Relaxed crystal structures

CrVO4 (I41md), relaxed in r2SCAN+U+rVV10:
{"group": "I4_1md", "cell": {"a": 6.371, "c": 5.741}, "sites": [["Cr", "4a", 0, 0, 0], ["V", "4a", 0, 0, 0.5096], ["O", "8b", 0, 0.3033, 0.985], ["O", "8b", 0, 0.3066, 0.5111]]}

CrVO4 (Cc), relaxed in HSE06+D3:
{"group": "Cc", "cell": {"a": 5.728, "b": 9.015, "c": 5.339, "beta": 121.28}, "sites": [["Cr", "4a", 0, 0.1325, 0], ["V", "4a", 0.0441, 0.3722, 0.5497], ["O", "4a", 0.1357, 0.2796, 0.3063], ["O", "4a", 0.163, 0.2288, 0.8035], ["O", "4a", 0.3377, 0.4762, 0.6927], ["O", "4a", 0.3547, 0.0342, 0.1691]]}

CrVO4 (Cc), relaxed in r2SCAN+U+rVV10:
{"group": "Cc", "cell": {"a": 5.764, "b": 9.035, "c": 5.357, "beta": 121.74}, "sites": [["Cr", "4a", 0, 0.1311, 0], ["V", "4a", 0.0362, 0.3733, 0.5406], ["O", "4a", 0.136, 0.2785, 0.3046], ["O", "4a", 0.1612, 0.2267, 0.8028], ["O", "4a", 0.3378, 0.4761, 0.6942], ["O", "4a", 0.3549, 0.0322, 0.1775]]}

V2O3F (Cc), relaxed in r2SCAN+U+rVV10:
{"group": "Cc", "cell": {"a": 6.051, "b": 9.029, "c": 5.443, "beta": 124.03}, "sites": [["V", "4a", 0, 0.1058, 0], ["V", "4a", -0.0099, 0.375, 0.5324], ["F", "4a", 0.147, 0.2731, 0.3159], ["O", "4a", 0.151, 0.2231, 0.8315], ["O", "4a", 0.3458, 0.4682, 0.7112], ["O", "4a", 0.3463, 0.0226, 0.2238]]}

V2O3F (Imma), relaxed in r2SCAN+U+rVV10:
{"group": "Imma", "cell": {"a": 6.279, "b": 5.937, "c": 6.683}, "sites": [["V", "4a", 0, 0, 0], ["V", "4e", 0, 0.25, 0.5423], ["F", "4e", 0, 0.25, 0.2052], ["O", "4e", 0, 0.25, 0.806], ["O", "8f", 0.3061, 0, 0]]}

V3O5F (Pmn21), relaxed in r2SCAN+U+rVV10:
{"group": "Pmn2_1", "cell": {"a": 9.031, "b": 4.49, "c": 4.483}, "sites": [["V", "2a", 0, 0.2147, 0.995], ["V", "4b", 0.3215, 0.2512, 0.0405], ["F", "2a", 0, 0.5512, 0.3213], ["O", "2a", 0, 0.9427, 0.7204], ["O", "4b", 0.3385, 0.5532, 0.3236], ["O", "4b", 0.3368, 0.9486, 0.7256]]}

V3O5F (Pc), relaxed in r2SCAN+U+rVV10:
{"group": "Pn", "cell": {"a": 9.065, "b": 4.486, "c": 4.483, "beta": 90.37}, "sites": [["V", "2a", 0, 0.2139, 0.995], ["V", "2a", 0.3238, 0.2562, 0.0299], ["V", "2a", 0.6811, 0.2433, 0.0294], ["F", "2a", 1.0023, 0.539, 0.3296], ["O", "2a", -0.0002, 0.9394, 0.7271], ["O", "2a", 0.3377, 0.5529, 0.3433], ["O", "2a", 0.6594, 0.5503, 0.3315], ["O", "2a", 0.3365, 0.9421, 0.7299], ["O", "2a", 0.6591, 0.96, 0.7386]]}

Cr2VO6 (P42/mnm), relaxed in r2SCAN+U+rVV10:
{"group": "P4_2/mnm", "cell": {"a": 4.458, "c": 8.663}, "sites": [["Cr", "4e", 0, 0, 0.3338], ["V", "2a", 0, 0, 0], ["O", "4f", 0.3017, 0.3017, 0], ["O", "8j", 0.3042, 0.3042, 0.339]]}

V3O5F (Pm), relaxed in r2SCAN+U+rVV10:
{"group": "Pm", "cell": {"a": 4.483, "b": 9.069, "c": 4.486, "beta": 90.81}, "sites": [["V", "1a", 0.995, 0, 0.2139], ["V", "1b", 0.494, 0.5, 0.7861], ["V", "2c", 0.0292, 0.3193, 0.2438], ["V", "2c", 0.5303, 0.1768, 0.7443], ["F", "1a", 0.3245, 0, 0.54], ["F", "1b", 0.8332, 0.5, 0.461], ["O", "1a", 0.7203, 0, 0.9392], ["O", "1b", 0.2326, 0.5, 0.0605], ["O", "2c", 0.3323, 0.3412, 0.5508], ["O", "2c", 0.8411, 0.163, 0.4467], ["O", "2c", 0.7389, 0.3416, 0.9588], ["O", "2c", 0.2275, 0.1644, 0.057]]}

V2O3F (Imma), relaxed in HSE06+D3:
{"group": "Imma", "cell": {"a": 6.238, "b": 5.835, "c": 6.836}, "sites": [["V", "4a", 0, 0, 0], ["V", "4e", 0, 0.25, 0.5525], ["F", "4e", 0, 0.25, 0.1955], ["O", "4e", 0, 0.25, 0.8028], ["O", "8f", 0.308, 0, 0]]}

V2O3F (Cmcm), relaxed in r2SCAN+U+rVV10:
{"group": "Cmcm", "cell": {"a": 6.265, "b": 6.832, "c": 5.905}, "sites": [["V", "4a", 0, 0, 0], ["V", "4c", 0, 0.5517, 0.25], ["F", "4c", 0, 0.1965, 0.25], ["O", "4c", 0, 0.8047, 0.25], ["O", "8e", 0.3065, 0, 0]]}

V2O3F (Pca21), relaxed in r2SCAN+U+rVV10:
{"group": "Pca2_1", "cell": {"a": 5.234, "b": 5.397, "c": 9.176}, "sites": [["V", "4a", 0.8824, 0.8409, 0.127], ["V", "4a", 0.1668, 0.6416, 0.8844], ["F", "4a", 0.5279, 0.861, 0.2373], ["O", "4a", 0.2055, 0.8889, 0.0113], ["O", "4a", 0.834, 0.6017, 0.9872], ["O", "4a", 0.4727, 0.6278, 0.7732]]}
